Relaxed structures: Pm-3m VIr3(100) on Pm-3m SrTiO3(100)

1 cell of VIr3(100) on 1 of SrTiO3(100), with [001] along [010]; the film is strained by +2.7% and +2.7% in the plane and −1.7% along its normal. The learned potential PET-MAD placed the film on the substrate, for up to three pairs of terminations. DFT then relaxed up to 6 Å on each side of the interface, with the rest of the substrate held and the rest of the film rigid, and the same atoms of each slab alone.

The interface (12 Ir, 15 O, 5 Sr, 5 Ti and 4 V atoms), relaxed in r2SCAN+rVV10:
41
Lattice="3.902 0 0 0 3.902 0 0 0 46.08" pbc="T T F"
O 1.948 1.948 6.837
Sr 0.004 0.002 7.046
Ti 1.952 1.952 8.738
O 3.901 1.949 8.783
O 1.95 3.9 8.782
O 1.95 1.949 10.749
Sr 0.002 0.001 10.791
O 1.951 0 12.684
O 0 1.951 12.684
Ti 1.951 1.951 12.684
Sr 0 0 14.635
O 1.951 1.951 14.635
O 1.951 0 16.586
O 0 1.951 16.586
Ti 1.951 1.951 16.586
Sr 0 0 18.537
O 1.951 1.951 18.537
O 1.951 0 20.495
O 0 1.951 20.481
Ti 1.952 1.95 20.486
O 1.952 1.951 22.431
Sr 0.001 3.901 22.413
O 0.001 1.95 24.273
Ti 1.952 1.951 24.382
O 1.953 0 24.479
Ir 0.002 1.95 26.326
V 1.953 3.901 26.439
Ir 0.002 3.901 28.139
Ir 1.953 1.95 28.154
Ir 0.002 1.95 30.046
V 1.953 0 30.107
Ir 0.001 0 31.892
Ir 1.953 1.949 31.892
Ir 0.002 1.95 33.759
V 1.952 3.9 33.76
Ir 1.952 1.95 35.589
Ir 0.001 3.901 35.588
Ir 3.899 1.946 37.492
V 1.968 0.004 37.599
Ir 1.954 1.954 39.234
Ir 0.013 3.899 39.233

The strained slab of Pm-3m VIr3(100) alone (12 Ir and 4 V atoms), relaxed in r2SCAN+rVV10:
16
Lattice="3.902 0 0 0 3.902 0 0 0 26.88" pbc="T T F"
Ir 0.006 1.949 7.078
V 1.956 3.901 7.118
Ir 1.956 1.95 8.821
Ir 0.005 3.901 8.821
Ir 0.005 1.95 10.738
V 1.958 3.9 10.765
Ir 0.005 0 12.565
Ir 1.957 1.948 12.564
Ir 0.006 1.949 14.431
V 1.956 3.9 14.432
Ir 1.955 1.949 16.262
Ir 0.004 3.901 16.261
Ir 0 1.946 18.165
V 1.971 0.003 18.271
Ir 1.957 1.953 19.907
Ir 0.017 3.898 19.906

The interface (12 Ir, 15 O, 5 Sr, 5 Ti and 4 V atoms), relaxed in r2SCAN+rVV10:
41
Lattice="3.902 0 0 0 3.902 0 0 0 46.08" pbc="T T F"
O 1.948 1.948 6.768
Sr 0.004 0.002 6.977
O 3.901 1.949 8.714
Ti 1.952 1.952 8.669
O 1.95 3.9 8.713
Sr 0.002 0.001 10.722
O 1.95 1.949 10.68
O 1.951 0 12.615
O 0 1.951 12.615
Ti 1.951 1.951 12.615
Sr 0 0 14.566
O 1.951 1.951 14.566
O 1.951 0 16.517
O 0 1.951 16.517
Ti 1.951 1.951 16.517
Sr 0 0 18.468
O 1.951 1.951 18.468
O 1.951 0 20.416
O 0 1.951 20.416
Ti 1.951 1.951 20.417
Sr 3.901 0 22.348
O 1.95 1.951 22.361
O 1.95 0 24.249
O 3.901 1.951 24.249
Ti 1.95 1.951 24.312
Ir 3.901 1.95 26.336
Ir 1.95 3.901 26.336
V 3.901 3.901 27.984
Ir 1.95 1.951 28.122
Ir 3.901 1.951 30.018
Ir 1.95 3.901 30.018
Ir 1.95 1.95 31.826
V 3.901 3.901 31.827
Ir 1.95 0.001 33.694
Ir 3.901 1.949 33.694
V 3.901 3.9 35.477
Ir 1.95 1.948 35.575
Ir 0.001 1.947 37.473
Ir 1.95 3.899 37.474
V 3.9 0.003 39.151
Ir 1.956 1.943 39.288

The strained slab of Pm-3m VIr3(100) alone (12 Ir and 4 V atoms), relaxed in r2SCAN+rVV10:
16
Lattice="3.902 0 0 0 3.902 0 0 0 26.88" pbc="T T F"
Ir 3.899 1.95 7.028
Ir 1.948 3.901 7.028
V 3.899 3.901 8.602
Ir 1.948 1.95 8.74
Ir 3.899 1.95 10.657
Ir 1.947 3.901 10.658
Ir 1.948 1.95 12.445
V 3.898 3.9 12.446
Ir 1.947 0 14.313
Ir 3.899 1.949 14.313
V 3.899 3.9 16.096
Ir 1.947 1.948 16.195
Ir 3.901 1.947 18.093
Ir 1.948 3.899 18.093
V 3.898 0.003 19.77
Ir 1.954 1.943 19.908
